Relaxed surfaces of YNb3O6 (P6322)

Miller indices refer to the conventional cell with roughly a = 5.1 Å, c = 11.1 Å. A slab's termination, or an adsorbate's site, needn't be the most stable one. Unless it was free, the lattice is the bulk crystal's, which may come from another functional.

A (0001) slab (12 Nb, 24 O and 4 Y atoms), relaxed in r2SCAN:
40
Lattice="5.0521 0 0 0 8.7505 0 0 0 26.8448" pbc="T T F"
Y 5.031 5.834 7.926
O 0.821 4.394 9.189
O 3.362 5.84 9.202
O 0.833 7.266 9.191
O 0.847 1.462 9.309
O 3.38 2.942 9.311
O 3.375 8.725 9.313
Nb 1.686 0.027 10.505
Nb 4.21 1.447 10.51
Nb 1.706 2.901 10.503
Nb 4.185 4.361 10.562
Nb 1.688 5.821 10.554
Nb 4.207 7.32 10.564
O 0.826 1.487 11.83
O 3.396 2.905 11.847
O 0.835 4.341 11.833
O 0.881 7.298 11.833
O 3.338 8.73 11.847
O 3.352 5.864 11.858
Y 0.026 2.915 13.41
Y 2.5 7.291 13.435
O 4.226 1.489 14.986
O 1.645 2.923 15.011
O 4.24 4.355 14.997
O 1.7 5.862 15.015
O 4.182 7.28 14.998
O 1.691 8.716 15.012
Nb 0.838 1.446 16.29
Nb 3.371 2.945 16.281
Nb 0.84 4.402 16.34
Nb 3.368 5.822 16.335
Nb 0.82 7.276 16.342
Nb 3.393 8.736 16.282
O 4.203 4.349 17.532
O 1.679 5.837 17.536
O 4.198 7.317 17.534
O 4.216 1.465 17.643
O 1.705 0.018 17.655
O 1.693 2.891 17.654
Y 2.547 1.459 18.919

A (0001) slab (6 Nb, 12 O and 2 Y atoms), relaxed in r2SCAN with the first 10 atoms held:
20
Lattice="5.0521 0 0 -2.5261 4.3753 0 0 0 25.2647" pbc="T T F"
Nb 1.674 0 10.536
Nb -0.837 1.449 10.536
Nb 1.689 2.926 10.536
O 0.83 1.488 11.842
O -1.652 2.913 11.842
O 0.823 4.35 11.842
Y 0 2.917 13.422
O -0.83 1.488 15.003
O 1.652 2.913 15.003
O -0.823 4.35 15.003
Y 2.526 1.458 7.728
O 3.341 0.038 9.205
O 0.888 1.463 9.205
O 3.349 2.874 9.205
Nb 3.401 0.057 16.327
Nb 0.875 1.401 16.327
Nb 3.302 2.917 16.327
O -0.821 1.495 17.476
O 1.642 2.917 17.476
O -0.821 4.339 17.476

A (11-22) slab (30 Nb, 60 O and 10 Y atoms), relaxed in r2SCAN with the first 37 atoms held:
100
Lattice="8.7505 0 0 0 12.6018 0 0 0 26.8645" pbc="T T F"
Y 2.917 0.619 11.351
Y 1.458 6.92 11.351
O 1.488 11.44 11.478
O 4.35 11.443 11.472
O 7.288 11.423 11.518
Nb 0 9.906 11.727
Nb 2.926 9.899 11.742
Nb 5.825 9.899 11.742
O 1.462 4.81 12.232
O 4.401 4.789 12.278
O 7.263 4.792 12.272
O 0.025 8.037 12.739
O 2.887 8.035 12.745
O 5.838 8.017 12.785
Nb 1.449 2.927 13.275
Nb 4.375 2.921 13.289
Nb 7.301 2.927 13.275
O 2.913 1.404 13.499
O 5.863 1.386 13.539
O 8.725 1.383 13.545
Y 5.834 5.907 13.666
Y 7.292 12.208 13.666
O 2.913 10.41 13.832
O 5.863 10.428 13.792
O 8.725 10.43 13.786
Nb 4.375 8.893 14.042
Nb 1.449 8.886 14.056
Nb 7.301 8.886 14.056
O 5.838 3.797 14.546
O 0.025 3.776 14.593
O 2.887 3.779 14.586
O 1.462 7.004 15.099
O 4.401 7.025 15.053
O 7.263 7.022 15.059
Nb 0 1.908 15.604
Nb 2.926 1.915 15.589
Nb 5.825 1.915 15.589
O 5.845 6.018 7.655
O 5.847 9.948 8.28
O 2.942 10.098 8.313
O 8.739 10.102 8.295
Nb 1.466 4.871 8.695
Nb 4.388 4.96 8.7
Nb 7.275 5 8.698
O 5.897 3.433 8.87
O 8.682 3.419 8.883
O 2.95 3.503 8.903
Y 5.809 7.992 9.118
O 5.922 12.409 9.135
Y 7.303 1.439 9.231
O 2.912 12.399 9.336
O 8.704 12.438 9.259
Nb 1.467 10.9 9.359
Nb 7.333 10.893 9.392
Nb 4.354 10.952 9.363
O 0.026 5.828 9.897
O 2.904 5.845 9.885
O 5.827 5.846 10.085
O 7.26 9.027 10.45
O 4.399 9.058 10.434
O 1.463 9.023 10.489
Nb 8.749 3.942 10.971
Nb 2.935 3.956 10.962
Nb 5.821 3.953 10.966
O 1.484 2.432 11.224
O 4.358 2.428 11.231
O 7.287 2.431 11.199
O 7.296 0.401 15.839
O 1.476 0.393 15.895
O 4.36 0.393 15.898
Y 1.457 4.902 15.996
Y 2.925 11.186 15.995
O 1.483 9.413 16.1
O 4.358 9.411 16.094
O 7.296 9.414 16.131
Nb 0.003 7.89 16.364
Nb 2.934 7.876 16.37
Nb 5.824 7.881 16.383
O 4.386 2.749 16.904
O 1.462 2.775 16.86
O 7.265 2.794 16.877
O 0.041 5.994 17.44
O 5.834 5.994 17.374
O 2.892 5.986 17.463
Nb 1.517 0.928 17.939
Nb 7.26 0.939 17.898
Nb 4.357 0.86 17.977
O 2.917 12.005 18.01
Y 5.795 3.892 18.146
Y 7.324 10.362 18.11
O 5.891 12 18.174
O 8.682 12.104 18.292
O 2.92 8.391 18.403
O 8.721 8.491 18.441
O 5.906 8.459 18.478
Nb 7.299 6.911 18.648
Nb 1.468 7.008 18.641
Nb 4.382 6.953 18.635
O 2.88 1.708 19.041
O 5.904 1.873 19.039

A (11-21) slab (30 Nb, 60 O and 10 Y atoms), relaxed in r2SCAN with the first 33 atoms held:
100
Lattice="8.7505 0 0 4.3753 11.8179 0 0 0 27.4379" pbc="T T F"
O 4.35 11.298 11.817
O 10.238 11.297 11.824
O 7.288 11.287 11.867
Nb 5.825 9.837 12.385
Nb 8.751 9.84 12.369
Nb 11.676 9.837 12.385
Y 10.209 6.839 12.585
Nb 2.926 3.84 12.786
Nb 5.825 3.84 12.786
Nb 8.751 3.837 12.801
O 1.488 2.381 13.347
O 7.288 2.39 13.303
O 4.35 2.379 13.353
O 8.776 8.206 13.727
O 11.638 8.205 13.734
Y 2.917 0.66 13.819
O 5.838 8.196 13.777
O 4.401 4.931 13.912
O 7.263 4.932 13.905
O 10.213 4.942 13.862
O 11.663 10.747 14.335
O 5.863 10.757 14.292
O 8.725 10.758 14.285
Nb 4.375 9.3 14.837
Nb 7.301 9.297 14.853
Nb 10.2 9.297 14.853
Y 5.834 6.299 15.053
Nb 1.449 3.3 15.254
Nb 4.375 3.297 15.269
Nb 7.301 3.3 15.254
O 5.863 1.841 15.814
O 8.725 1.839 15.821
O 2.913 1.85 15.771
Nb 5.837 4.785 7.914
Nb 8.751 4.84 7.915
Nb 2.914 4.868 7.894
Y 10.211 7.918 8.174
O 1.507 3.383 8.361
O 4.346 3.366 8.401
O 7.285 3.474 8.414
O 4.406 6.011 8.893
O 7.262 6.014 8.877
O 8.788 9.31 8.874
O 11.623 9.33 8.879
O 10.202 5.987 9.017
O 5.843 9.265 8.953
Y 2.921 1.655 9.108
O 4.313 0.009 9.413
O 5.897 11.808 9.409
O 7.289 0.009 9.514
Nb 4.383 10.418 9.868
Nb 7.289 10.378 9.905
Nb 10.203 10.454 9.915
Y 5.822 7.387 10.097
Nb 10.192 4.348 10.319
Nb 4.379 4.363 10.322
Nb 7.302 4.378 10.314
O 2.918 2.915 10.867
O 5.857 2.927 10.882
O 8.73 2.921 10.889
O 4.397 8.786 11.235
O 7.264 8.766 11.261
O 10.212 8.759 11.274
Y 7.301 1.214 11.35
O 2.884 5.463 11.418
O 5.83 5.479 11.375
O 8.782 5.469 11.434
O 4.404 7.682 16.201
O 7.261 7.686 16.216
Y 7.27 0.161 16.316
O 5.839 4.392 16.309
O 10.204 7.683 16.261
O 2.885 4.381 16.352
O 8.78 4.356 16.376
O 4.347 10.21 16.738
O 10.229 10.203 16.75
O 7.291 10.211 16.768
Nb 5.816 8.784 17.327
Nb 8.753 8.776 17.312
Nb 11.676 8.763 17.32
Y 10.194 5.71 17.546
Nb 8.735 2.733 17.806
Nb 2.959 2.783 17.761
Nb 5.84 2.797 17.802
O 7.283 1.334 18.125
O 4.334 1.306 18.177
O 1.545 1.356 18.289
Y 7.304 11.543 18.512
O 4.365 3.759 18.69
O 7.321 3.765 18.669
O 1.471 3.886 18.677
O 2.861 7.154 18.736
O 5.825 7.236 18.74
O 8.802 7.16 18.724
O 8.689 9.747 19.244
O 11.676 9.658 19.237
O 5.887 9.741 19.258
Nb 4.373 8.299 19.687
Nb 7.281 8.262 19.697
Nb 10.214 8.343 19.719
